Relaxed structures from a DFT study of interstitial H near the interface of HfO2/SiO2 on Si0.5Ge0.5(001) strained to Si

They can include metastable forms and reference structures, such as a clean host or a free molecule. Learned potentials proposed many of the starting structures, and made any amorphous part.

A periodic cell (Ge40H5Hf33O130Si82, net moment 1 μB), relaxed in r2SCAN:
290
Lattice="10.8885 0 0 0 10.8885 0 1.0953 -0.3708 38.3968" pbc="T T T"
O 2.851 2.754 0.009
O 8.316 8.13 0.055
Si 9.467 9.276 0.14
Si 4.039 3.867 0.164
Si 1.976 7.057 0.244
Si 4.041 9.441 0.223
Si 1.6 1.744 0.273
Si 7.218 6.971 0.347
Si 7.491 1.813 0.429
Si 9.125 3.623 0.435
Si 0.209 8.114 1.436
Si 2.838 0.096 1.492
Si 5.652 2.756 1.542
Ge 5.606 8.231 1.528
Si 8.483 0.049 1.569
Si 3.032 5.495 1.579
Ge 0.078 2.803 1.678
Si 8.315 5.416 1.68
Si 4.258 1.388 2.905
Si 9.768 6.799 2.932
Ge 1.545 9.522 2.882
Ge 7.019 9.609 2.938
Ge 1.556 4.205 2.977
Ge 4.323 6.848 3.027
Ge 9.755 1.323 3.107
Ge 6.934 4.095 3.063
Si 5.588 0.034 4.338
Si 2.92 2.752 4.3
Si 8.389 8.178 4.288
Ge 0.262 -0.044 4.449
Si 8.361 2.738 4.416
Si 0.174 5.503 4.405
Si 2.926 8.23 4.353
Ge 5.639 5.492 4.494
Ge 1.618 1.419 5.796
Ge 6.979 1.365 5.757
Ge 4.193 4.098 5.794
Si 9.726 4.106 5.779
Ge 1.574 6.857 5.757
Ge 7.074 6.885 5.815
Ge 9.678 9.509 5.785
Si 4.277 9.562 5.765
Si 2.958 0.031 7.183
Si 8.357 0.033 7.168
Ge 5.619 2.748 7.185
Si 11.067 2.749 7.176
Si 2.906 5.512 7.192
Si 8.396 5.452 7.185
Si 5.624 8.21 7.178
Ge 11.077 8.175 7.213
Si 9.698 1.39 8.547
Ge 4.269 1.391 8.627
Ge 1.566 4.121 8.569
Ge 6.996 4.129 8.599
Si 4.286 6.832 8.567
Ge 9.704 6.799 8.629
Ge 1.574 9.583 8.594
Ge 7.025 9.551 8.576
Si 11.01 0.026 9.944
Ge 5.683 0.041 10.033
Si 8.347 2.718 9.964
Si 2.958 2.825 10.004
Si 5.592 5.47 9.995
Si 2.963 8.196 9.952
Si 8.361 8.188 10.012
Ge 11.09 5.445 10.056
Ge 1.544 1.405 11.243
Ge 9.638 4.073 11.406
Ge 6.973 6.817 11.389
Ge 1.624 6.867 11.39
Ge 4.309 9.53 11.401
Si 9.694 9.553 11.376
Ge 7.037 1.415 11.488
Si 4.306 4.136 11.465
Si 2.934 0.117 12.641
Si 11.093 8.23 12.726
Si 8.326 -0.088 12.843
Ge 11.063 2.679 12.759
Si 2.941 5.509 12.837
Si 8.323 5.484 12.829
Si 5.657 2.789 12.902
Ge 5.669 8.18 12.917
Ge 1.644 9.61 14.019
Si 4.223 1.377 14.142
Ge 1.433 4.214 14.096
Si 9.742 6.882 14.072
Ge 9.735 1.198 14.181
Ge 7.041 4.127 14.369
Ge 4.207 6.87 14.369
Ge 7.041 9.543 14.459
Si 2.573 2.583 15.366
Si 0.553 0.185 15.489
Si 8.736 2.813 15.505
Si 3.279 8.794 15.522
Si 5.048 10.482 15.492
Si 10.513 5.288 15.615
Si 5.864 5.794 15.655
Si 8.313 7.828 15.761
O 1.549 1.417 15.883
O 10.074 3.689 15.867
O 7.014 6.885 16.035
H 9.206 5.729 16.27
H 0.662 5.854 16.504
O 3.096 3.3 16.728
H 5.309 0.051 16.887
O 8.172 2.106 16.865
O 11.222 10.284 16.912
O 2.508 8.701 16.997
O 5.163 5.451 17.082
O 8.98 8.043 17.259
Si 1.311 9.392 17.873
O 6.534 3.568 18.201
Si 7.903 2.714 18.343
Si 2.639 3.377 18.28
O 1.127 3.993 18.412
Si 5.366 4.654 18.462
O 10.107 5.933 18.517
Si 9.829 7.521 18.558
O 11.258 8.278 18.568
O 9.281 3.475 18.783
O 2.717 1.899 18.907
O 3.881 4.197 18.957
Si 10.569 4.467 19.032
O 1.998 10.274 19.042
O 7.485 1.545 19.354
O 5.99 5.565 19.646
Si 2.106 0.773 19.873
O 9.014 7.822 19.962
O 0.607 1.299 20.248
O 6.703 10.092 20.337
Si 7.576 0.56 20.616
O 10.803 4.604 20.613
O 9.172 0.261 20.789
O 2.975 0.592 21.22
Si 6.427 5.182 21.158
Si 10.434 1.034 21.412
O 7.868 4.514 21.422
Si 9.22 8.006 21.564
Hf 6.035 8.808 21.656
O 5.321 4.153 21.788
O 6.426 6.66 21.854
O 10.397 8.951 21.949
O 7.128 1.214 22.015
O 3.291 5.757 22.008
Hf 9.744 4.45 22.198
O 4.187 8.231 22.225
O 10.056 2.4 22.279
O 9.341 6.576 22.387
O 7.887 8.58 22.409
O 2.884 3.144 22.52
Si 3.924 4.365 22.541
O 1.588 7.696 22.494
O 11.099 0.277 22.684
Si 3.052 7.185 22.713
O 5.428 10.28 22.925
Hf 3.183 1.035 23.135
O 11.327 4.822 23.501
Hf 0.732 9.231 23.474
O 2.626 9.954 23.634
Hf 7.621 6.643 23.675
Hf 6.614 0.849 23.893
O 4.938 1.96 23.933
O 1.627 1.813 24.089
O 3.875 4.602 24.198
O 6.509 5.012 24.16
Hf 10.472 1.534 24.311
O 8.896 4.871 24.3
O 8.445 1.983 24.37
O 3.385 7.208 24.389
O 5.918 7.617 24.385
Hf 1.881 3.828 24.52
Hf 4.475 9.193 24.471
O 11.504 7.823 25.008
Hf 10.47 6.03 25.088
O 8.774 7.454 25.129
O 10.669 10.591 25.078
O 6.255 10.144 25.242
Hf 5.078 5.925 25.324
O 3.752 0.338 25.404
Hf 7.538 3.609 25.358
O 11.033 3.075 25.604
O 1.419 5.477 25.822
O 6.612 1.67 25.9
Hf 4.576 2.2 26.068
O 2.751 3.011 26.247
O 5.624 4.013 26.272
Hf 2.196 7.316 26.355
O 3.753 8.773 26.374
O 6.739 6.27 26.663
O 3.801 6.025 26.851
O 8.635 9.769 26.868
O 9.822 5.991 26.957
Hf 6.85 -0.247 27.106
Hf 8.333 7.587 27.125
Hf 10.555 10.416 27.133
O 1.487 0.774 27.188
O 8.032 3.757 27.25
O 1.316 9.118 27.212
Hf 3.053 10.474 27.245
O 9.957 1.45 27.373
Hf 0.973 2.714 27.5
O 4.724 0.888 27.698
O 6.529 8.809 27.898
Hf 6.544 4.915 28.232
O 1.983 6.904 28.415
O 10.008 7.945 28.361
O 7.302 1.13 28.538
O 10.424 3.911 28.545
Hf 8.912 2.493 28.718
O 2.274 3.79 28.662
O 4.939 3.664 28.789
Hf 3.414 5.469 28.832
O 8.055 6.173 28.891
Hf 9.987 5.852 29.094
O 5.26 6.383 29.19
O 2.802 9.721 29.208
O 10.653 10.333 29.216
Hf 0.868 8.51 29.319
Hf 5.632 1.88 29.543
O 0.959 1.864 29.685
O 7.332 3.468 29.742
Hf 5.801 8.321 29.727
O 5.446 10.479 29.997
O 3.765 1.505 30.237
Hf 2.391 2.966 30.538
O 11.102 6.935 30.454
O 9.313 1.882 30.614
O 2.944 5.11 30.72
O 7.417 8.199 30.705
Hf 10.933 0.489 30.924
Hf 3.644 10.36 30.856
O 9.567 4.669 31.07
O 4.435 8.464 31.223
O 0.95 9.36 31.227
O 5.88 2.509 31.575
Hf 7.96 3.243 31.731
O 1.98 0.856 31.938
O 1.085 3.689 31.983
Si 10.606 4.503 32.287
Si 7.742 8.401 32.275
O 3.527 3.376 32.412
O 7.106 4.929 32.409
O 9.201 7.839 32.544
Hf 11.194 7.866 32.478
O 9.91 0.091 32.614
O 2.422 7.211 32.595
O 7.491 9.949 32.643
Hf 2.541 5.183 32.793
Si 4.862 2.601 32.85
O 7.831 1.702 32.961
O 11.262 5.81 32.959
O 3.247 9.836 33.032
O 6.528 7.589 33.09
O 4.295 1.116 33.223
Si 8.435 0.244 33.253
Si 2.782 0.474 33.324
O 4.753 5.94 33.275
Hf 4.086 7.949 33.29
O 9.786 3.578 33.381
Si 6.403 5.936 33.423
O 5.468 3.324 34.181
O 11.226 8.722 34.267
O 1.954 0.775 34.641
O 2.465 5.196 34.755
O 7.212 5.838 34.838
O 8.286 0.063 34.877
Si 10.006 3.431 35.043
O 3.446 7.613 35.149
O 11.53 2.877 35.389
O 8.806 2.513 35.58
O 9.674 4.916 35.575
O 9.287 7.468 35.576
O 3.509 2.545 35.657
Si 5.136 2.802 35.707
Si 10.785 8.14 35.698
O 6.215 1.569 35.843
Si 1.981 1.955 35.762
Si 8.521 6.055 35.788
Si 2.469 6.451 35.771
Si 7.827 1.243 35.88
O 11.851 6.98 36.063
O 10.842 9.222 36.942
O 5.47 3.802 36.956
O 1.89 1.257 37.222
O 2.894 5.881 37.235
O 7.918 5.959 37.294
O 8.161 0.783 37.382
H 5.74 9.619 37.377
H 10.698 3.67 37.501
O 4.015 7.951 38.205

A periodic cell (Ge40H5Hf33O130Si82, charge +1), relaxed in HSE06:
290
Lattice="10.8885 0 0 0 10.8885 0 1.0953 -0.3708 38.3968" pbc="T T T"
O 2.859 2.724 0.05
O 8.324 8.109 0.1
Si 4.041 3.839 0.18
Si 1.978 7.042 0.249
Si 9.471 9.253 0.159
Si 4.043 9.426 0.241
Si 1.606 1.717 0.284
Si 7.489 1.791 0.444
Si 7.221 6.953 0.362
Si 9.117 3.596 0.46
Si 2.842 0.077 1.51
Si 0.211 8.086 1.45
Ge 5.607 8.209 1.542
Si 8.483 0.025 1.581
Si 5.651 2.729 1.559
Si 3.03 5.471 1.583
Ge 0.076 2.775 1.687
Si 8.313 5.393 1.695
Si 4.261 1.361 2.922
Si 9.771 6.769 2.944
Ge 1.549 9.495 2.89
Ge 1.557 4.179 2.982
Ge 4.323 6.82 3.035
Ge 7.022 9.584 2.951
Ge 9.757 1.297 3.118
Ge 6.934 4.069 3.074
Si 5.588 0.003 4.35
Si 2.92 2.726 4.307
Si 8.393 8.149 4.296
Si 8.366 2.717 4.421
Si 0.174 5.469 4.414
Si 2.93 8.206 4.36
Ge 5.639 5.463 4.501
Ge 0.266 10.815 4.455
Ge 6.986 1.338 5.759
Ge 1.622 1.388 5.806
Ge 4.191 4.072 5.803
Si 9.729 4.076 5.792
Ge 1.577 6.828 5.759
Ge 7.077 6.851 5.824
Si 4.279 9.531 5.777
Ge 9.682 9.482 5.792
Si 2.96 -0.003 7.192
Si 8.365 0.01 7.168
Ge 5.622 2.717 7.179
Si 11.064 2.71 7.182
Si 8.407 5.428 7.197
Si 2.907 5.487 7.195
Ge 11.082 8.144 7.213
Si 5.623 8.171 7.181
Si 9.712 1.343 8.566
Ge 4.275 1.364 8.628
Ge 1.559 4.092 8.563
Ge 7.008 4.089 8.594
Si 4.282 6.801 8.578
Ge 9.71 6.785 8.649
Ge 1.577 9.541 8.604
Ge 7.036 9.516 8.563
Ge 5.683 -0.015 10.008
Si 11.014 -0.033 9.966
Si 8.355 2.677 9.962
Si 2.947 2.792 9.981
Si 5.606 5.433 9.976
Si 2.961 8.158 9.973
Si 8.376 8.194 10.02
Ge 11.101 5.423 10.056
Ge 1.556 1.359 11.235
Ge 9.642 4.04 11.402
Si 4.303 4.103 11.421
Ge 1.613 6.837 11.427
Ge 6.965 6.815 11.358
Ge 4.304 9.51 11.408
Si 9.704 9.521 11.445
Ge 7.068 1.324 11.465
Si 2.939 0.085 12.648
Ge 11.06 2.621 12.714
Si 5.589 2.654 12.792
Si 2.984 5.474 12.819
Si 8.353 5.531 12.768
Si 11.082 8.176 12.801
Si 8.357 -0.089 12.926
Ge 5.69 8.177 12.898
Ge 1.567 4.05 14.026
Ge 1.64 9.599 14.037
Ge 7.175 3.899 14.05
Si 4.257 1.291 14.179
Si 9.735 6.815 14.179
Ge 9.796 1.227 14.259
Ge 4.182 6.917 14.339
Ge 7.043 9.489 14.489
H 6.089 4.519 15.262
Si 2.664 2.508 15.398
Si 10.919 5.199 15.359
Si 0.592 0.168 15.532
Si 8.781 2.899 15.522
Si 3.27 8.807 15.55
Si 5.08 10.423 15.533
Si 5.697 5.956 15.825
Si 8.284 7.802 15.771
O 1.6 1.387 15.922
O 9.827 4.085 15.936
O 7.126 6.659 16.017
H 0.769 5.846 16.46
O 3.099 3.314 16.739
O 8.124 2.225 16.837
H 5.329 0.018 16.919
O 11.235 10.267 16.937
O 2.516 8.69 17.02
O 5.038 5.651 17.247
O 8.936 8.044 17.253
Si 1.314 9.37 17.906
O 6.463 3.663 18.128
Si 7.821 2.785 18.336
Si 2.594 3.362 18.288
O 10.069 5.911 18.315
O 1.073 3.966 18.377
Si 5.291 4.701 18.541
Si 9.814 7.494 18.528
O 11.249 8.236 18.537
O 9.213 3.503 18.784
O 2.673 1.877 18.88
O 3.818 4.19 18.988
Si 10.515 4.491 18.978
O 1.988 10.251 19.072
O 7.37 1.611 19.32
O 5.95 5.565 19.715
Si 2.087 0.767 19.889
O 9.03 7.755 19.941
O 0.59 1.285 20.247
O 6.67 10.132 20.309
O 10.733 4.721 20.541
Si 7.518 0.615 20.587
O 9.123 0.351 20.713
O 2.966 0.625 21.221
Si 6.414 5.203 21.226
Si 10.387 1.069 21.395
O 7.856 4.544 21.451
Si 9.23 8.013 21.543
Hf 6.028 8.847 21.653
O 5.311 4.17 21.834
O 6.417 6.693 21.878
O 10.414 8.96 21.883
O 7.09 1.248 21.994
O 3.295 5.79 22.016
O 10.055 2.452 22.241
Hf 9.75 4.497 22.188
O 4.186 8.261 22.198
O 9.342 6.607 22.395
O 7.897 8.606 22.362
O 2.876 3.182 22.54
O 1.594 7.73 22.483
Si 3.911 4.401 22.571
O 10.992 0.289 22.678
Si 3.056 7.224 22.71
O 5.435 10.3 22.928
Hf 3.171 1.067 23.147
O 11.313 4.844 23.493
Hf 0.72 9.256 23.452
O 2.608 9.987 23.616
Hf 7.619 6.687 23.687
Hf 6.607 0.886 23.889
O 4.923 1.98 23.936
O 1.594 1.835 24.05
O 3.859 4.644 24.216
O 6.507 5.058 24.169
Hf 10.453 1.561 24.306
O 8.429 2.021 24.347
O 8.89 4.906 24.288
O 3.389 7.255 24.38
O 5.917 7.659 24.394
Hf 1.865 3.851 24.529
Hf 4.468 9.233 24.48
O 11.499 7.854 24.989
Hf 10.46 6.062 25.087
O 8.774 7.483 25.135
O 10.668 10.629 25.079
O 6.246 10.191 25.244
Hf 5.078 5.96 25.338
O 3.736 0.361 25.397
Hf 7.528 3.647 25.362
O 11.031 3.094 25.602
O 1.41 5.512 25.805
O 6.607 1.711 25.883
Hf 4.572 2.223 26.067
O 2.74 3.023 26.233
O 5.615 4.043 26.268
Hf 2.188 7.346 26.353
O 3.74 8.805 26.371
O 6.738 6.292 26.669
O 3.788 6.063 26.851
O 8.636 9.793 26.872
O 9.82 6.021 26.957
Hf 6.849 -0.226 27.111
Hf 8.334 7.61 27.138
Hf 10.556 10.449 27.134
O 1.484 0.795 27.195
O 1.309 9.141 27.213
O 8.018 3.779 27.254
Hf 3.045 10.496 27.257
O 9.959 1.479 27.38
Hf 0.964 2.732 27.508
O 4.724 0.909 27.686
O 6.541 8.834 27.905
Hf 6.544 4.94 28.242
O 1.973 6.923 28.408
O 10.003 7.956 28.372
O 7.294 1.159 28.53
O 10.417 3.934 28.546
Hf 8.904 2.518 28.723
O 2.276 3.804 28.658
O 4.944 3.686 28.794
Hf 3.406 5.491 28.831
O 8.055 6.196 28.892
Hf 9.987 5.876 29.097
O 5.249 6.408 29.186
O 2.799 9.739 29.213
O 10.656 10.349 29.211
Hf 0.863 8.53 29.32
Hf 5.631 1.902 29.548
O 0.957 1.887 29.695
Hf 5.805 8.345 29.735
O 7.33 3.486 29.753
O 5.439 10.493 29.983
O 3.767 1.523 30.238
Hf 2.393 2.986 30.54
O 11.1 6.953 30.456
O 9.302 1.889 30.61
O 2.935 5.12 30.714
O 7.415 8.223 30.72
Hf 10.928 0.503 30.923
Hf 3.647 10.38 30.86
O 9.576 4.664 31.098
O 4.446 8.494 31.234
O 0.934 9.373 31.227
O 5.89 2.51 31.587
Hf 7.965 3.253 31.742
O 1.982 0.861 31.939
O 1.102 3.703 31.997
Si 10.621 4.506 32.307
Si 7.751 8.42 32.284
O 3.546 3.401 32.401
O 7.113 4.933 32.434
O 9.209 7.86 32.546
Hf 11.197 7.876 32.483
O 9.915 0.109 32.614
O 2.436 7.227 32.601
O 7.5 9.965 32.657
Hf 2.554 5.201 32.793
Si 4.864 2.612 32.853
O 7.85 1.718 32.976
O 11.278 5.822 32.956
O 3.253 9.853 33.033
O 6.545 7.603 33.101
O 4.286 1.133 33.222
Si 8.447 0.258 33.261
Si 2.78 0.485 33.325
O 4.771 5.965 33.286
Hf 4.097 7.966 33.298
O 9.821 3.585 33.413
Si 6.418 5.954 33.437
O 5.459 3.32 34.196
O 11.225 8.714 34.284
O 1.955 0.785 34.642
O 2.478 5.214 34.754
O 8.302 0.07 34.883
O 7.224 5.854 34.852
Si 10.026 3.429 35.07
O 3.462 7.627 35.159
O 11.546 2.877 35.434
O 8.833 2.504 35.604
O 9.676 4.906 35.608
O 9.304 7.457 35.607
O 3.52 2.527 35.686
Si 5.143 2.788 35.717
Si 10.798 8.133 35.714
O 6.234 1.569 35.846
Si 1.991 1.944 35.78
Si 8.53 6.051 35.806
Si 2.489 6.462 35.772
Si 7.844 1.243 35.888
O 11.875 6.989 36.082
O 5.473 3.772 36.981
O 10.846 9.203 36.97
O 1.909 1.229 37.234
O 2.912 5.885 37.236
O 7.921 5.955 37.31
O 8.16 0.781 37.395
H 5.742 9.603 37.397
H 10.687 3.646 37.527
O 4.008 7.945 38.244

A periodic cell (Ge40H5Hf33O130Si82, net moment 1 μB), relaxed in HSE06:
290
Lattice="10.8885 0 0 0 10.8885 0 1.0953 -0.3708 38.3968" pbc="T T T"
O 2.876 2.714 0.028
O 8.342 8.098 0.079
Si 4.055 3.831 0.18
Si 9.485 9.246 0.159
Si 4.061 9.413 0.235
Si 1.623 1.709 0.283
Si 1.992 7.034 0.251
Si 7.502 1.781 0.445
Si 7.236 6.947 0.361
Si 9.134 3.581 0.452
Si 0.228 8.081 1.448
Si 2.861 0.065 1.501
Ge 5.624 8.201 1.542
Si 8.496 0.015 1.581
Si 5.667 2.721 1.555
Si 3.044 5.462 1.581
Ge 0.094 2.766 1.684
Si 8.336 5.384 1.682
Si 4.279 1.349 2.917
Si 9.789 6.757 2.938
Ge 1.571 9.485 2.885
Ge 1.575 4.167 2.983
Ge 4.343 6.807 3.033
Ge 7.039 9.572 2.953
Ge 9.776 1.285 3.115
Ge 6.962 4.057 3.061
Si 5.606 -0.007 4.349
Si 2.941 2.712 4.304
Si 8.412 8.134 4.293
Si 8.385 2.706 4.417
Si 0.192 5.459 4.411
Si 2.949 8.194 4.355
Ge 0.288 10.804 4.449
Ge 5.668 5.448 4.487
Ge 7.005 1.328 5.756
Ge 1.643 1.374 5.803
Ge 4.226 4.056 5.787
Si 9.748 4.064 5.79
Ge 1.597 6.817 5.755
Ge 7.097 6.833 5.819
Si 4.297 9.518 5.775
Ge 9.705 9.468 5.782
Si 2.979 -0.017 7.193
Si 8.389 -0.004 7.155
Ge 5.639 2.699 7.183
Si 11.086 2.697 7.177
Si 8.425 5.412 7.197
Si 2.947 5.476 7.171
Ge 0.211 8.133 7.21
Si 5.642 8.155 7.173
Ge 1.614 4.074 8.528
Ge 7.059 9.499 8.542
Ge 4.296 1.34 8.636
Si 9.73 1.327 8.559
Ge 7.027 4.07 8.597
Si 4.301 6.788 8.576
Ge 9.733 6.771 8.644
Ge 1.593 9.528 8.606
Ge 5.714 -0.045 10.001
Si 11.031 -0.044 9.968
Si 8.375 2.65 9.96
Si 2.969 2.779 9.982
Si 5.621 5.418 9.974
Ge 11.163 5.406 10.006
Si 2.976 8.146 9.976
Si 8.39 8.185 10.008
Ge 1.572 1.348 11.242
Ge 9.714 4.031 11.331
Ge 6.992 6.8 11.343
Si 4.322 4.086 11.427
Ge 1.627 6.822 11.427
Ge 4.331 9.486 11.411
Si 9.712 9.513 11.444
Ge 7.072 1.302 11.466
Si 2.973 0.082 12.647
Ge 11.052 2.602 12.713
Si 8.425 5.49 12.671
Si 5.648 2.669 12.794
Si 3.003 5.469 12.823
Si 11.085 8.164 12.799
Si 8.36 -0.111 12.939
Ge 5.681 8.115 12.903
Ge 1.57 4.04 14.009
Ge 7.191 3.999 13.977
Ge 1.644 9.601 14.02
Si 9.715 6.788 14.147
Si 4.29 1.308 14.172
Ge 9.756 1.249 14.286
Ge 4.207 6.859 14.387
Ge 7.025 9.435 14.481
Si 10.91 5.19 15.333
Si 2.678 2.513 15.39
Si 0.589 0.187 15.506
Si 8.702 2.976 15.473
Si 3.263 8.782 15.533
Si 5.072 10.405 15.513
H 5.724 4.346 15.73
Si 8.205 7.694 15.752
O 1.621 1.382 15.913
O 9.825 4.085 15.935
Si 5.62 5.808 15.938
O 7.087 6.526 16.002
H 0.759 5.845 16.434
O 3.089 3.327 16.744
O 8.011 2.343 16.807
H 5.332 -0.016 16.904
O 11.222 10.289 16.918
O 2.493 8.696 17.01
O 8.873 7.993 17.233
O 4.982 5.915 17.436
Si 1.29 9.382 17.877
O 6.412 3.785 18.214
Si 7.751 2.864 18.318
Si 2.576 3.378 18.284
O 10.066 5.919 18.318
O 1.042 3.952 18.378
Si 9.78 7.496 18.498
O 11.2 8.266 18.515
Si 5.223 4.824 18.601
O 9.17 3.525 18.79
O 2.666 1.892 18.887
O 3.765 4.23 19.013
Si 10.488 4.49 18.961
O 1.956 10.257 19.065
O 7.324 1.66 19.297
O 5.867 5.632 19.826
Si 2.068 0.773 19.871
O 9.009 7.754 19.935
O 11.464 1.3 20.249
O 6.653 10.168 20.304
O 10.711 4.718 20.533
Si 7.487 0.667 20.559
O 9.091 0.397 20.704
O 2.94 0.63 21.216
Si 6.394 5.215 21.285
Si 10.367 1.089 21.387
O 7.843 4.564 21.487
Si 9.223 8.019 21.529
Hf 6.033 8.859 21.628
O 5.315 4.156 21.897
O 6.407 6.704 21.95
O 10.414 8.961 21.87
O 7.059 1.289 21.977
O 3.306 5.798 22.033
Hf 9.747 4.515 22.178
O 4.199 8.275 22.243
O 10.05 2.467 22.252
O 7.893 8.624 22.349
O 9.337 6.625 22.409
O 1.601 7.74 22.483
O 2.855 3.197 22.554
Si 3.903 4.404 22.594
O 10.961 0.295 22.673
Si 3.06 7.231 22.722
O 5.453 10.299 22.918
Hf 3.151 1.074 23.132
Hf 0.712 9.264 23.44
O 11.305 4.859 23.5
O 2.599 10 23.614
Hf 7.617 6.697 23.707
Hf 6.599 0.904 23.868
O 4.904 1.98 23.929
O 1.578 1.838 24.05
O 3.847 4.644 24.239
O 6.504 5.065 24.19
Hf 10.44 1.567 24.298
O 8.419 2.032 24.346
O 8.884 4.924 24.31
O 3.384 7.255 24.393
O 5.918 7.664 24.444
Hf 1.849 3.855 24.532
Hf 4.475 9.234 24.469
O 11.5 7.865 24.984
Hf 10.457 6.077 25.09
O 10.659 10.636 25.077
O 8.779 7.506 25.151
O 6.242 10.208 25.236
O 3.728 0.367 25.401
Hf 7.525 3.656 25.371
Hf 5.074 5.966 25.354
O 11.022 3.098 25.605
O 1.403 5.52 25.812
O 6.597 1.724 25.875
Hf 4.563 2.228 26.054
O 2.729 3.025 26.237
O 5.609 4.048 26.288
Hf 2.185 7.356 26.351
O 3.736 8.814 26.367
O 6.739 6.294 26.686
O 3.782 6.072 26.862
O 8.631 9.804 26.877
O 9.818 6.031 26.964
Hf 6.844 -0.213 27.101
Hf 8.33 7.619 27.145
Hf 10.554 10.455 27.129
O 1.479 0.799 27.198
O 1.305 9.146 27.214
O 8.016 3.785 27.264
Hf 3.044 10.504 27.251
O 9.955 1.484 27.383
Hf 0.961 2.737 27.506
O 4.721 0.921 27.685
O 6.531 8.848 27.903
Hf 6.542 4.945 28.255
O 1.969 6.932 28.411
O 9.998 7.966 28.378
O 7.289 1.168 28.526
O 10.415 3.938 28.548
Hf 8.902 2.522 28.724
O 2.271 3.814 28.658
O 4.938 3.701 28.818
Hf 3.403 5.5 28.835
O 8.055 6.199 28.905
Hf 9.986 5.881 29.097
O 5.246 6.42 29.192
O 2.8 9.744 29.212
O 10.656 10.356 29.211
Hf 0.861 8.536 29.32
Hf 5.628 1.907 29.548
O 0.957 1.893 29.697
Hf 5.801 8.357 29.733
O 7.33 3.488 29.757
O 5.437 10.504 29.987
O 3.763 1.527 30.237
Hf 2.394 2.994 30.538
O 11.1 6.957 30.456
O 9.302 1.891 30.61
O 2.928 5.128 30.717
O 7.413 8.232 30.714
Hf 10.929 0.507 30.922
Hf 3.642 10.386 30.861
O 9.578 4.665 31.1
O 4.445 8.501 31.233
O 0.937 9.376 31.226
O 5.891 2.509 31.587
Hf 7.966 3.254 31.744
O 1.982 0.861 31.939
O 1.104 3.702 31.999
Si 10.623 4.506 32.309
Si 7.751 8.423 32.279
O 3.55 3.405 32.397
O 7.113 4.936 32.429
O 9.21 7.863 32.537
Hf 11.199 7.878 32.483
O 9.916 0.109 32.611
O 2.437 7.228 32.601
O 7.501 9.967 32.654
Hf 2.555 5.202 32.796
Si 4.865 2.612 32.854
O 7.851 1.718 32.974
O 11.28 5.823 32.956
O 3.252 9.853 33.034
O 6.548 7.605 33.096
O 4.285 1.133 33.215
Si 8.449 0.258 33.26
Si 2.779 0.485 33.326
O 4.774 5.968 33.283
Hf 4.097 7.968 33.3
O 9.822 3.584 33.412
Si 6.421 5.956 33.435
O 5.464 3.318 34.194
O 11.225 8.717 34.28
O 1.956 0.784 34.642
O 2.485 5.213 34.753
O 7.23 5.856 34.847
O 8.305 0.068 34.88
Si 10.031 3.428 35.072
O 3.464 7.626 35.156
O 11.553 2.876 35.425
O 8.837 2.5 35.598
O 9.679 4.906 35.602
O 9.308 7.457 35.595
O 3.525 2.527 35.673
Si 5.149 2.786 35.718
Si 10.801 8.134 35.713
O 6.239 1.564 35.839
Si 1.997 1.943 35.782
Si 8.534 6.052 35.806
Si 2.493 6.46 35.775
Si 7.849 1.239 35.89
O 11.877 6.984 36.068
O 5.484 3.771 36.975
O 10.857 9.202 36.965
O 1.92 1.225 37.23
O 2.914 5.88 37.233
O 7.924 5.955 37.305
O 8.171 0.773 37.39
H 5.759 9.585 37.386
H 10.698 3.618 37.513
O 4.03 7.929 38.23
